Relaxed point defects in NbO2 (I41/a)

Each is one defect in a periodic cell, named by the atoms that it adds and removes. Nearby atoms may have rearranged, and its site needn't be the most stable one. Unless it was free, the lattice is the bulk crystal's, which may come from another functional.

One interstitial Cu atom (CuNb32O64), relaxed in r2SCAN with the lattice free:
97
Lattice="6.8957 -6.8945 2.9924 6.8939 6.8927 2.9921 6.8924 20.6798 14.9606" pbc="T T T"
O 1.705 0.175 1.548
Nb 5.024 5.129 2.832
O 6.716 -5.18 2.951
O 3.627 1.721 3.032
O 6.727 1.718 3.033
Nb 5.021 -1.709 3.165
Nb 8.608 -1.574 4.336
Nb 5.173 1.849 4.317
Nb 8.589 5.036 4.336
O 8.602 -3.629 4.509
O 8.623 0.349 4.502
O 8.623 3.098 4.503
O 5.176 3.785 4.497
O 5.178 6.538 4.486
Nb 8.483 8.62 5.817
O 10.006 -1.734 5.987
O 6.54 1.725 5.975
O 10.515 1.719 5.991
O 7.236 5.163 5.968
O 10 5.17 5.973
O 3.789 8.617 5.988
O 6.55 8.612 5.998
Nb 8.467 1.725 6.144
Nb 5.302 5.161 6.144
Nb 12.077 1.566 7.334
O 8.605 0.177 7.427
O 8.603 3.267 7.435
O 12.091 3.625 7.494
O 12.08 6.713 7.539
O 8.61 7.225 7.468
O 8.625 9.992 7.455
O 5.165 10.683 7.455
Nb 8.614 5.301 7.642
Nb 5.18 8.748 7.642
Nb 8.609 11.925 7.64
Nb 12.202 5.158 8.809
O 10.166 12.054 8.909
O 10.159 5.158 9.007
O 14.133 5.172 8.99
O 6.718 8.638 8.951
O 10.691 8.618 8.962
O 7.075 12.039 8.95
Nb 8.773 8.62 9.113
Nb 5.019 12.049 9.117
Nb 8.636 12.207 10.289
O 12.063 10.513 10.435
O 12.077 13.606 10.412
O 12.071 6.557 10.463
O 8.618 7.061 10.459
O 8.624 10.153 10.506
O 8.621 14.122 10.476
Nb 12.089 8.476 10.629
Nb 15.66 8.606 11.79
Nb 11.935 12.072 11.789
O 6.555 15.499 11.947
O 10.519 15.518 11.909
O 10.559 8.601 12.03
O 13.629 8.632 12.01
O 13.963 12.05 12.014
O 10.017 12.076 11.984
Nb 8.488 15.53 12.115
Nb 12.098 8.765 13.313
Nb 15.514 11.907 13.29
Nb 12.055 15.36 13.28
O 8.632 14 13.406
O 8.621 17.072 13.405
O 12.079 20.503 13.446
O 15.517 9.982 13.467
O 12.061 10.694 13.47
O 12.061 13.444 13.482
O 12.061 17.412 13.502
Nb 8.604 19.094 13.629
Nb 15.491 15.463 14.76
Nb 12.094 18.997 14.762
O 14.147 12.066 14.945
O 16.891 12.068 14.934
O 13.467 15.436 14.948
O 14.118 19.019 14.946
O 10.685 22.385 14.939
O 10.669 15.496 14.976
O 10.134 18.97 15.029
Nb 12.223 12.037 15.106
Cu 13.789 17.228 15.707
O 15.523 14.112 16.434
O 12.06 20.345 16.433
O 12.081 24.281 16.389
O 15.582 16.903 16.465
O 11.999 17.555 16.467
Nb 12.024 15.531 16.65
Nb 15.559 18.927 16.648
Nb 12.066 22.262 16.628
Nb 15.648 22.43 17.792
O 13.972 18.959 17.91
O 17.067 18.95 17.963
O 13.95 25.838 17.986
Nb 15.665 15.494 18.129
O 18.951 20.456 19.398
